Relaxed structures from a DFT study of the asymmetric 61.9° grain boundary (1 -5 5)/(-7 -1 1) (Σ17) in CsCl-type NiAl

They can include metastable forms and reference structures, such as a clean host or a free molecule. Learned potentials proposed many of the starting structures, and made any amorphous part.

A form of the boundary (156 Al and 156 Ni atoms), relaxed in r2SCAN:
312
Lattice="8.0999 0 0.0008 2.025 14.4613 -0.0035 -2.0139 0.1124 31.9543" pbc="T T T"
Al 3.037 7.231 0
Al 7.091 7.222 0
Ni 5.061 8.644 0.23
Ni 9.111 8.644 0.23
Al 3.037 10.044 0.406
Al 7.087 10.044 0.406
Ni 5.062 11.452 0.58
Ni 9.112 11.452 0.58
Al 3.038 12.862 0.78
Al 7.088 12.862 0.78
Ni 5.064 14.281 0.967
Ni 9.114 14.281 0.967
Al 1.014 1.287 1.2
Al 5.063 1.287 1.2
Ni 3.038 2.74 1.436
Ni 7.088 2.74 1.436
Al 1.014 4.166 1.618
Al 5.064 4.166 1.618
Ni 3.039 5.577 1.811
Ni 7.089 5.577 1.811
Al 1.014 6.944 1.999
Al 5.064 6.944 1.999
Ni 3.04 8.346 2.25
Ni 7.09 8.346 2.25
Al 5.064 9.78 2.419
Al 9.114 9.78 2.419
Ni 3.038 11.169 2.651
Ni 7.088 11.169 2.65
Al 5.064 12.573 2.792
Al 9.114 12.573 2.792
Ni 3.039 13.979 2.962
Ni 7.089 13.979 2.962
Al 3.04 0.956 3.105
Al 7.09 0.956 3.105
Ni 1.016 2.449 3.378
Ni 5.066 2.449 3.378
Al 3.041 3.936 3.59
Al 7.091 3.936 3.59
Ni 1.016 5.353 3.895
Ni 5.066 5.353 3.896
Al 3.041 6.703 4.139
Al 7.091 6.703 4.139
Ni 1.017 8.066 4.162
Ni 5.067 8.066 4.162
Al 3.041 9.431 4.47
Al 7.091 9.431 4.47
Ni 5.067 10.877 4.658
Ni 9.117 10.877 4.659
Al 3.041 12.328 4.857
Al 7.091 12.328 4.857
Ni 5.066 13.75 4.943
Ni 9.116 13.75 4.942
Al 1.017 0.743 5.113
Al 5.067 0.742 5.113
Ni 3.043 2.148 5.158
Ni 7.093 2.148 5.158
Al 1.017 3.535 5.562
Al 5.067 3.535 5.562
Ni 3.042 4.994 5.906
Ni 7.092 4.994 5.906
Al 1.017 6.395 6.197
Al 5.067 6.395 6.198
Al 1.018 9.186 6.434
Al 5.068 9.186 6.433
Ni 3.043 10.548 6.543
Ni 7.093 10.548 6.543
Al 5.068 12.062 6.887
Al 9.118 12.062 6.887
Ni 3.042 13.672 6.937
Ni 7.092 13.672 6.937
Al 3.042 0.56 6.969
Al 7.092 0.561 6.969
Ni 3.043 7.863 7.089
Ni 7.093 7.864 7.091
Al 3.043 3.048 7.366
Al 7.093 3.048 7.366
Ni 1.018 4.305 7.813
Ni 5.068 4.303 7.814
Al 3.044 5.713 8.318
Al 7.093 5.713 8.317
Ni 1.025 1.494 8.535
Ni 5.075 1.491 8.534
Ni 3.043 11.946 8.512
Ni 7.093 11.946 8.512
Al 1.019 7.642 8.72
Al 5.069 7.642 8.72
Ni 5.07 13.677 8.761
Ni 9.119 13.677 8.762
Al 3.043 9.621 8.929
Al 7.093 9.621 8.929
Ni 3.042 3.602 9.547
Ni 7.093 3.603 9.548
Al 1.018 11.503 9.658
Al 5.068 11.503 9.658
Ni 1.019 5.503 9.921
Ni 5.069 5.504 9.921
Al 3.045 13.779 9.97
Al 7.095 13.778 9.97
Ni 3.045 7.457 10.116
Ni 7.095 7.457 10.115
Al 3.045 1.232 10.174
Al 7.094 1.232 10.174
Al 1.018 3.141 10.636
Al 5.068 3.142 10.634
Ni 1.018 9.313 10.576
Ni 5.068 9.313 10.576
Ni 3.043 11.327 11
Ni 7.093 11.327 11
Al 3.044 5.231 11.239
Al 7.094 5.231 11.239
Ni 5.07 13.414 11.364
Ni 9.12 13.414 11.364
Al 1.019 7.146 11.618
Al 5.069 7.146 11.618
Ni 1.019 0.94 11.753
Ni 5.069 0.94 11.753
Al 3.043 9.104 11.965
Al 7.093 9.104 11.965
Ni 3.044 2.879 12.096
Ni 7.093 2.879 12.096
Al 1.018 11.101 12.381
Al 5.068 11.101 12.381
Ni 1.019 4.861 12.572
Ni 5.069 4.86 12.571
Al 3.045 13.106 12.745
Al 7.095 13.106 12.745
Ni 3.045 6.88 13.032
Ni 7.095 6.88 13.032
Al 3.044 0.639 13.137
Al 7.094 0.64 13.137
Ni 1.018 8.84 13.381
Ni 5.068 8.84 13.381
Al 1.019 2.607 13.544
Al 5.069 2.607 13.544
Ni 3.043 10.836 13.739
Ni 7.093 10.836 13.739
Al 3.044 4.574 13.973
Al 7.094 4.574 13.973
Ni 1.02 12.842 14.128
Ni 5.07 12.842 14.128
Al 1.02 6.564 14.393
Al 5.07 6.564 14.393
Ni 1.019 0.346 14.561
Ni 5.069 0.346 14.561
Al 3.044 8.584 14.793
Al 7.094 8.584 14.793
Ni 3.045 2.31 14.948
Ni 7.094 2.31 14.948
Al 1.019 10.569 15.178
Al 5.069 10.569 15.178
Ni 1.019 4.286 15.351
Ni 5.069 4.286 15.351
Al 3.045 12.536 15.569
Al 7.095 12.536 15.569
Ni 3.045 6.283 15.786
Ni 7.095 6.283 15.786
Al 1.02 14.513 15.974
Al 5.07 14.513 15.974
Ni 1.019 8.283 16.168
Ni 5.069 8.283 16.168
Al 1.02 2.03 16.385
Al 5.07 2.03 16.385
Ni 3.045 10.279 16.604
Ni 7.095 10.279 16.604
Al 3.045 3.996 16.777
Al 7.095 3.996 16.777
Ni 1.02 12.256 17.006
Ni 5.07 12.256 17.006
Al 1.02 5.982 17.161
Al 5.07 5.982 17.161
Ni 3.045 14.22 17.393
Ni 7.095 14.22 17.393
Al 3.044 8.002 17.562
Al 7.094 8.001 17.562
Ni 3.044 1.723 17.826
Ni 7.094 1.723 17.826
Al 1.02 9.992 17.981
Al 5.07 9.992 17.981
Ni 1.021 3.729 18.216
Ni 5.071 3.729 18.216
Al 3.046 11.958 18.411
Al 7.096 11.958 18.411
Ni 3.046 5.725 18.573
Ni 7.096 5.725 18.573
Al 1.02 13.926 18.817
Al 5.07 13.926 18.817
Ni 1.019 7.685 18.922
Ni 5.069 7.685 18.922
Al 1.02 1.46 19.21
Al 5.07 1.46 19.21
Ni 3.045 9.705 19.383
Ni 7.095 9.705 19.383
Al 3.046 3.464 19.574
Al 7.096 3.464 19.574
Ni 1.021 11.686 19.859
Ni 5.071 11.686 19.859
Al 1.021 5.462 19.99
Al 5.071 5.462 19.989
Ni 3.046 13.625 20.201
Ni 7.096 13.626 20.201
Al 3.045 7.42 20.337
Al 7.095 7.42 20.337
Ni -1.006 1.152 20.591
Ni 3.045 1.152 20.591
Al 1.02 9.335 20.715
Al 5.07 9.335 20.715
Ni 1.021 3.238 20.955
Ni 5.071 3.238 20.955
Al 3.046 11.424 21.321
Al 7.096 11.424 21.318
Ni 3.046 5.252 21.379
Ni 7.096 5.253 21.379
Ni 1.02 7.108 21.839
Ni 5.07 7.108 21.839
Al 1.02 13.333 21.781
Al 5.07 13.333 21.781
Al 1.02 0.787 21.984
Al 5.07 0.787 21.985
Ni 3.045 9.062 22.033
Ni 7.095 9.062 22.033
Al 3.046 3.063 22.297
Al 7.096 3.062 22.297
Ni 1.021 10.963 22.407
Ni 5.073 10.963 22.407
Al 1.021 4.945 23.026
Al 5.071 4.945 23.026
Ni -1.005 0.888 23.193
Ni 3.044 0.888 23.193
Al 3.046 6.923 23.234
Al 7.095 6.924 23.234
Ni 1.021 2.619 23.443
Ni 5.071 2.619 23.443
Ni 3.04 13.074 23.421
Ni 7.09 13.072 23.42
Al 1.021 8.852 23.637
Al 5.07 8.852 23.637
Ni 3.046 10.263 24.14
Ni 7.096 10.261 24.142
Al 1.021 11.518 24.589
Al 5.072 11.517 24.588
Ni 1.021 6.702 24.864
Ni 5.071 6.702 24.865
Ni 1.022 0.893 25.018
Ni 5.072 0.893 25.018
Al 1.022 14.004 24.986
Al 5.072 14.005 24.985
Al -1.003 2.503 25.067
Al 3.047 2.503 25.067
Ni 1.021 4.018 25.411
Ni 5.071 4.018 25.411
Al 3.046 5.379 25.521
Al 7.096 5.38 25.521
Al 3.047 8.17 25.757
Al 7.098 8.17 25.757
Ni 1.022 9.572 26.049
Ni 5.072 9.571 26.048
Al 3.047 11.031 26.392
Al 7.097 11.03 26.393
Ni 1.022 12.417 26.796
Ni 5.072 12.417 26.797
Al 3.048 13.823 26.842
Al 7.098 13.823 26.842
Ni -1.001 0.815 27.012
Ni 3.049 0.816 27.012
Al 1.023 2.238 27.098
Al 5.073 2.238 27.098
Ni -1.002 3.688 27.296
Ni 3.048 3.688 27.296
Al 1.023 5.135 27.484
Al 5.073 5.135 27.484
Ni 3.047 6.499 27.793
Ni 7.097 6.499 27.793
Al 1.023 7.862 27.816
Al 5.073 7.862 27.815
Ni 3.049 9.213 28.059
Ni 7.099 9.212 28.059
Al 1.024 10.63 28.364
Al 5.074 10.629 28.364
Ni 3.049 12.116 28.576
Ni 7.098 12.116 28.577
Al 1.025 13.609 28.849
Al 5.075 13.609 28.849
Ni 1.025 0.586 28.993
Ni 5.075 0.586 28.993
Al -1 1.992 29.162
Al 3.05 1.992 29.162
Ni 1.026 3.397 29.304
Ni 5.076 3.397 29.304
Al -1 4.786 29.536
Al 3.05 4.786 29.536
Ni 1.025 6.22 29.705
Ni 5.074 6.22 29.705
Al 3.05 7.622 29.955
Al 7.1 7.621 29.955
Ni 1.025 8.988 30.144
Ni 5.075 8.988 30.144
Al 3.051 10.4 30.336
Al 7.101 10.4 30.336
Ni 1.027 11.825 30.519
Ni 5.076 11.825 30.519
Al 3.051 13.278 30.755
Al 7.101 13.279 30.755
Ni -0.999 0.285 30.988
Ni 3.051 0.285 30.988
Al 1.027 1.703 31.174
Al 5.077 1.703 31.174
Ni -0.997 3.113 31.375
Ni 3.053 3.113 31.375
Al 1.027 4.521 31.548
Al 5.077 4.521 31.548
Ni -0.997 5.921 31.725
Ni 3.053 5.921 31.725

A form of the boundary (166 Al and 166 Ni atoms), relaxed in r2SCAN:
332
Lattice="8.0999 0 0.0015 2.025 14.4613 0.0049 -3.9795 -5.2371 34.0385" pbc="T T T"
Al 0 0 0
Al 4.05 0 0
Ni 2.032 1.419 0.139
Ni 6.068 1.408 0.208
Al 8.1 2.842 0.366
Al 4.052 2.863 0.395
Ni 2.011 4.283 0.57
Ni 6.087 4.28 0.639
Al 4.054 5.689 0.821
Al 8.1 5.704 0.817
Ni 2.019 7.104 0.999
Ni 6.087 7.115 1.054
Al 4.053 8.471 1.159
Al 8.103 8.502 1.22
Ni 2.029 9.885 1.417
Ni 6.079 9.87 1.413
Al 4.054 11.319 1.57
Al 8.102 11.316 1.628
Ni 6.07 12.75 1.806
Ni 2.03 12.752 1.843
Al 2.037 -0.263 1.981
Al 6.069 -0.288 2.042
Ni -0.006 1.098 2.137
Ni 4.063 1.145 2.211
Al 2.037 2.545 2.313
Al 6.074 2.554 2.375
Ni 8.111 3.996 2.547
Ni 4.063 3.993 2.652
Al 2.039 5.434 2.795
Al 6.079 5.437 2.842
Ni 4.054 6.844 3.058
Ni 8.109 6.892 3.063
Al 2.031 8.228 3.306
Ni 4.03 9.565 3.294
Al 6.078 8.225 3.371
Ni 8.12 9.596 3.449
Al 2.023 11.02 3.613
Al 6.092 10.979 3.574
Ni 4.064 12.495 3.73
Ni 8.106 12.436 3.846
Al 0.001 -0.548 4.017
Al 4.07 -0.539 4.014
Ni 2.068 0.905 4.202
Al 0.008 2.175 4.22
Ni 6.05 0.903 4.269
Al 4.054 2.353 4.429
Ni 1.979 3.654 4.435
Ni 6.128 3.683 4.535
Al 8.115 5.186 4.718
Al 4.079 5.071 4.832
Ni 2.057 6.534 5.086
Ni 6.085 6.483 5.214
Al 4.082 7.905 5.368
Al 8.102 7.949 5.446
Al 4.052 10.699 5.363
Ni 2.034 9.371 5.64
Ni 6.061 12.1 5.616
Al 8.156 10.806 5.663
Ni 2.104 12.228 5.729
Ni 6.099 9.404 5.851
Al 2.095 -0.763 5.955
Al 6.028 -0.848 6.02
Ni 0.003 3.356 6.101
Ni -0.009 0.612 6.23
Ni 4.071 0.811 6.154
Al 2.009 1.958 6.549
Al 6.103 2.006 6.546
Al 2.079 4.578 6.625
Al 6.102 4.65 6.935
Ni 4.051 5.94 7.037
Ni 8.157 5.91 7.031
Ni 4.205 11.802 7.327
Al 2.018 7.556 7.407
Al 6.157 7.466 7.474
Ni 4.068 -1.04 7.622
Ni 8.203 9.37 7.601
Ni 4.105 3.228 7.651
Al 4.102 9.448 7.792
Al 6.459 11.099 7.883
Al 1.891 11.31 7.965
Ni 0.105 3.402 8.291
Al 6.168 -0.942 8.671
Al 1.945 -0.823 8.702
Ni 2.035 5.465 8.706
Al 0.001 1.075 8.838
Al 4.102 1.057 8.809
Ni 4.035 7.39 8.987
Ni 8.167 7.369 9.013
Al 6.085 3.013 9.327
Al 2.166 3.06 9.345
Ni 6.146 9.173 9.268
Ni 2.063 9.261 9.27
Al 4.207 5.018 9.558
Ni 8.187 11.233 9.62
Ni 4.071 11.245 9.654
Al -0.059 5.122 9.796
Ni 0.002 -1.187 10.066
Ni 4.075 -1.243 10.056
Al 6.092 6.981 10.245
Ni 2.045 0.82 10.419
Ni 6.114 0.773 10.408
Al 2.06 7.088 10.359
Ni 4.123 2.732 10.731
Al 4.098 9.028 10.671
Al 8.145 9.044 10.652
Ni 0.049 2.788 10.761
Al 2.072 11.005 11.018
Al 6.12 10.969 10.984
Ni 6.072 4.718 11.21
Ni 2.089 4.762 11.203
Al 2.053 -1.482 11.421
Al 6.097 -1.503 11.417
Ni 4.102 6.688 11.627
Ni 0.004 6.756 11.666
Al 0.035 0.526 11.793
Al 4.082 0.502 11.775
Ni 6.124 8.716 12.053
Ni 2.062 8.772 12.086
Al 2.078 2.504 12.184
Al 6.115 2.476 12.186
Ni 4.097 10.719 12.41
Ni 8.142 10.723 12.429
Al 4.08 4.438 12.583
Al 0.041 4.472 12.584
Ni 4.081 -1.765 12.781
Ni 0.026 -1.738 12.81
Al 6.102 6.441 13.031
Al 2.062 6.459 13.032
Ni 2.061 0.241 13.192
Ni 6.11 0.226 13.19
Al 4.092 8.437 13.425
Al 0.038 8.454 13.443
Ni 0.042 2.225 13.567
Ni 4.096 2.192 13.599
Al 6.113 10.439 13.819
Al 2.069 10.46 13.836
Ni 2.063 4.194 13.981
Ni 6.109 4.176 13.982
Al 2.062 -2.032 14.212
Al 6.106 -2.033 14.219
Ni 0.032 6.175 14.392
Ni 4.085 6.162 14.395
Al 4.086 -0.06 14.607
Al 0.037 -0.038 14.612
Ni 2.069 8.178 14.817
Ni 6.11 8.162 14.812
Al 2.062 1.933 15.007
Al 6.119 1.924 15.01
Ni 0.037 10.159 15.214
Ni 4.094 10.153 15.211
Al 0.039 3.909 15.407
Al 4.087 3.9 15.41
Ni 0.037 -2.307 15.605
Ni 4.084 -2.329 15.609
Al 2.06 5.893 15.816
Al 6.112 5.883 15.814
Ni 2.062 -0.337 16.005
Ni 6.113 -0.34 16.011
Al 0.04 7.877 16.221
Al 4.087 7.874 16.22
Ni 0.041 1.649 16.43
Ni 4.088 1.636 16.42
Al 2.066 9.872 16.625
Al 6.113 9.86 16.622
Ni 2.063 3.63 16.822
Ni 6.115 3.624 16.817
Al -1.986 -2.613 17.02
Al 2.063 -2.613 17.02
Ni 0.03 5.6 17.228
Ni 4.082 5.595 17.223
Al 0.032 -0.636 17.423
Al 4.079 -0.648 17.42
Ni 2.058 7.588 17.625
Ni 6.105 7.576 17.615
Al 2.058 1.35 17.825
Al 6.106 1.347 17.824
Ni 0.033 9.565 18.034
Ni 4.083 9.561 18.04
Al 0.033 3.341 18.231
Al 4.085 3.331 18.229
Ni 6.108 11.532 18.44
Ni 2.062 11.553 18.436
Al 2.059 5.324 18.634
Al 6.106 5.315 18.638
Ni 2.052 -0.929 18.834
Ni 6.108 -0.935 18.831
Al 0.027 7.3 19.035
Al 4.084 7.292 19.037
Ni 4.076 1.046 19.228
Ni 0.035 1.062 19.233
Al 2.059 9.285 19.438
Al 6.109 9.263 19.433
Ni 6.113 3.049 19.653
Ni 2.061 3.062 19.65
Al 0.04 11.257 19.826
Al 4.083 11.257 19.833
Ni 0.036 5.048 20.063
Ni 4.082 5.03 20.064
Al 0.033 -1.214 20.226
Al 4.077 -1.236 20.209
Ni 2.05 7.032 20.446
Ni 6.103 6.999 20.478
Al 2.053 0.787 20.62
Al 6.107 0.77 20.601
Ni 0.036 8.998 20.855
Ni 4.085 8.983 20.853
Al 0.043 2.783 21.014
Al 4.083 2.765 21.013
Ni 6.119 10.962 21.235
Ni 2.065 10.989 21.264
Al 2.065 4.786 21.462
Al 6.105 4.752 21.461
Ni -1.996 -1.499 21.616
Ni 2.049 -1.495 21.635
Al 0.03 6.748 21.859
Al 4.067 6.72 21.861
Ni 0.021 0.508 21.992
Ni 4.083 0.452 21.959
Al 2.063 8.723 22.27
Al 6.111 8.698 22.252
Ni 2.044 2.536 22.418
Ni 6.142 2.468 22.379
Al 0.048 10.727 22.628
Al 4.093 10.707 22.624
Ni 0.073 4.506 22.835
Ni 4.057 4.462 22.842
Al 4.073 -1.78 23.027
Al 0.026 -1.745 23.061
Ni 6.096 6.436 23.284
Ni 2.022 6.492 23.314
Al -2 0.18 23.393
Al 2.048 0.197 23.374
Ni 4.1 8.405 23.626
Ni 0.032 8.451 23.637
Al 4.085 2.136 23.686
Al 0.053 2.243 23.8
Ni 6.143 10.411 23.979
Ni 2.071 10.467 23.989
Al 6.205 4.103 24.249
Ni -2.041 -2.009 24.425
Ni 2.075 -2.02 24.39
Al 1.938 4.207 24.487
Al 0.061 6.211 24.718
Al 3.979 6.164 24.699
Ni 4.082 -0.036 24.775
Ni -0.001 0.051 24.777
Ni -2.022 1.855 25.031
Ni 2.111 1.834 25.058
Al 6.144 8.15 25.207
Al 2.044 8.168 25.236
Ni 4.111 3.759 25.338
Al 4.201 10.047 25.343
Al -0.022 10.167 25.374
Ni 6.04 5.822 25.754
Al 4.255 -2.086 26.08
Al -0.313 -1.875 26.162
Al 2.044 -0.224 26.253
Ni -2.058 -0.146 26.444
Ni 2.04 5.997 26.394
Ni 2.078 10.264 26.423
Al 4.128 1.668 26.638
Al -0.011 1.758 26.571
Ni 1.941 -2.578 26.718
Ni -2.012 3.314 27.014
Ni 2.094 3.284 27.008
Al 0.044 4.575 27.109
Al 4.067 4.646 27.42
Al 0.042 7.218 27.499
Al 4.137 7.266 27.496
Ni 6.155 8.612 27.814
Ni 6.142 5.868 27.944
Ni 2.074 8.413 27.891
Al 0.117 10.072 28.025
Al 4.05 9.987 28.09
Ni 0.047 -0.18 28.194
Ni 4.041 -3.004 28.316
Ni 0.084 -2.876 28.429
Al -2.011 -1.582 28.382
Ni 4.111 -0.146 28.405
Al -1.956 1.275 28.599
Al 2.093 -1.475 28.682
Al 2.063 1.319 28.677
Ni 0.061 2.741 28.831
Ni 4.089 2.69 28.959
Al 2.066 4.153 29.213
Al -1.97 4.038 29.327
Ni 0.017 5.542 29.51
Ni 4.166 5.57 29.61
Al 2.092 6.871 29.616
Al 6.137 7.05 29.825
Ni 0.095 8.321 29.776
Ni 4.077 8.32 29.843
Al 2.075 9.763 30.031
Al 6.144 9.772 30.028
Ni -1.96 -3.212 30.199
Ni 2.081 -3.271 30.315
Al 4.123 -1.796 30.432
Al 0.054 -1.755 30.47
Ni -1.975 -0.372 30.596
Al 0.067 0.999 30.674
Al 4.115 0.996 30.739
Ni 2.116 -0.341 30.751
Ni -1.963 2.332 30.982
Ni 2.091 2.38 30.987
Al 0.066 3.787 31.203
Al 4.107 3.79 31.25
Ni 2.082 5.232 31.393
Ni -1.965 5.228 31.498
Al 0.072 6.67 31.67
Al 4.108 6.679 31.732
Ni 2.083 8.079 31.834
Ni 6.151 8.127 31.908
Al 0.076 9.512 32.003
Al 4.108 9.487 32.064
Ni 0.075 -3.526 32.238
Ni 4.116 -3.527 32.202
Al -1.957 -2.091 32.417
Al 2.092 -2.095 32.474
Ni 4.116 -0.661 32.628
Ni 0.066 -0.646 32.632
Al -1.957 0.722 32.825
Al 2.093 0.753 32.886
Ni 0.058 2.109 32.991
Ni 4.127 2.12 33.046
Al -1.954 3.52 33.228
Al 2.092 3.535 33.224
Ni 0.058 4.944 33.406
Ni 4.134 4.941 33.475
Al 2.094 6.362 33.65
Al -1.954 6.382 33.679
Ni 0.078 7.816 33.837
Ni 4.113 7.805 33.906
